Relaxed structures: Pm-3m Rb3AuO(110) on I4mm BaSrTi2O6(100) [perovskite (110)]

1 cell of Rb3AuO(110) on 1 of BaSrTi2O6(100), with [001] along [010]; the film is strained by +2.6% and +2.1% in the plane and −1.7% along its normal. The learned potential PET-MAD placed the film on the substrate, for up to three pairs of terminations. DFT then relaxed up to 6 Å on each side of the interface, with the rest of the substrate held and the rest of the film rigid, and the same atoms of each slab alone.

The interface (6 Au, 7 Ba, 48 O, 18 Rb, 7 Sr and 14 Ti atoms), relaxed in r2SCAN+rVV10:
100
Lattice="5.5771 0 0 0 7.928 0 0 0 56" pbc="T T F"
O 1.207 2.054 6.758
O 4.337 5.779 6.757
Ba 5.574 7.88 7.68
O 2.77 7.865 7.803
Ti 2.512 1.963 7.919
O 2.804 3.895 7.917
Sr 5.548 3.917 7.929
Ti 3.041 5.895 7.926
O 4.341 1.905 9.133
O 1.213 5.858 9.112
O 1.497 1.866 9.408
O 4.062 5.955 9.413
Ti 5.515 1.982 10.643
O 5.566 3.871 10.639
Ti 0.052 5.98 10.64
Ba 2.774 3.931 10.684
O 0.016 7.843 10.651
Sr 2.796 7.917 10.675
O 1.398 1.908 12.046
O 4.179 1.908 12.046
O 1.391 5.872 12.053
O 4.186 5.872 12.053
Ti 2.788 1.984 13.444
O 2.788 3.88 13.444
Sr 0 3.954 13.444
Ti 2.788 5.948 13.444
O 2.788 7.844 13.444
Ba 0 7.895 13.444
O 1.398 1.908 14.841
O 4.179 1.908 14.841
O 1.391 5.872 14.834
O 4.186 5.872 14.834
Ti 0 1.984 16.232
O 0 3.88 16.232
Ba 2.788 3.931 16.232
Ti 0 5.948 16.232
O 0 7.844 16.232
Sr 2.788 7.918 16.232
O 1.398 1.908 17.623
O 4.179 1.908 17.623
O 1.391 5.872 17.63
O 4.186 5.872 17.63
Ti 2.788 1.984 19.021
O 2.788 3.88 19.021
Sr 0 3.954 19.021
Ti 2.788 5.948 19.021
O 2.788 7.844 19.021
Ba 0 7.895 19.021
O 4.224 1.928 20.383
O 1.351 5.865 20.395
O 1.444 1.886 20.495
O 4.142 5.898 20.493
Ti 0.053 1.966 21.805
O 0.006 3.878 21.842
Ba 2.798 3.927 21.788
Ti 5.528 5.967 21.813
O 5.571 7.847 21.845
Sr 2.78 7.898 21.784
O 4.064 1.859 23.044
O 1.505 5.939 23.08
O 1.227 1.926 23.377
O 4.351 5.858 23.399
Ti 3.034 1.938 24.516
Sr 0.052 3.908 24.493
Ti 2.564 5.909 24.535
O 2.788 3.898 24.586
O 2.784 7.871 24.639
Ba 5.566 7.87 24.795
O 4.333 2.05 25.71
O 1.3 5.755 25.779
Rb 3.386 4.006 27.541
Rb 0.978 6.547 28.566
O 3.817 6.23 28.872
Au 0.772 2.63 29.079
Rb 3.677 0.658 30.244
Rb 3.783 4.594 30.965
Rb 0.947 2.284 32.56
O 3.735 2.284 32.56
Au 0.947 6.248 32.56
Rb 3.735 0.302 34.458
Rb 3.735 4.266 34.458
Au 0.947 2.284 36.356
Rb 0.947 6.248 36.356
O 3.735 6.248 36.356
Rb 3.735 0.302 38.254
Rb 3.735 4.266 38.254
Rb 0.947 2.284 40.152
O 3.735 2.284 40.152
Au 0.947 6.248 40.152
Rb 3.735 0.302 42.05
Rb 3.735 4.266 42.05
Au 0.947 2.284 43.949
Rb 0.947 6.248 43.949
O 3.735 6.248 43.949
Rb 3.738 0.568 45.562
Rb 3.728 4.547 46.135
Au 0.937 6.589 47.52
O 3.724 2.208 47.714
Rb 0.944 2.708 47.726
Rb 3.726 0.176 49.198

The strained slab of Pm-3m Rb3AuO(110) alone (6 Au, 6 O and 18 Rb atoms), relaxed in r2SCAN+rVV10:
30
Lattice="5.5771 0 0 0 7.928 0 0 0 35.84" pbc="T T F"
Rb 3.692 4.173 6.972
O 3.685 6.202 8.461
Rb 0.915 6.673 8.48
Au 0.905 2.681 8.654
Rb 3.694 0.637 10.027
Rb 3.73 4.573 10.622
Rb 0.926 2.312 12.23
O 3.715 2.312 12.23
Au 0.926 6.276 12.23
Rb 3.715 0.33 14.128
Rb 3.715 4.294 14.128
Au 0.926 2.312 16.026
Rb 0.926 6.276 16.026
O 3.715 6.276 16.026
Rb 3.715 0.33 17.924
Rb 3.715 4.294 17.924
Rb 0.926 2.312 19.822
O 3.715 2.312 19.822
Au 0.926 6.276 19.822
Rb 3.715 0.33 21.72
Rb 3.715 4.294 21.72
Au 0.926 2.312 23.618
Rb 0.926 6.276 23.618
O 3.715 6.276 23.618
Rb 3.718 0.596 25.232
Rb 3.708 4.575 25.805
Au 0.917 6.617 27.19
O 3.704 2.236 27.384
Rb 0.924 2.736 27.395
Rb 3.706 0.204 28.868
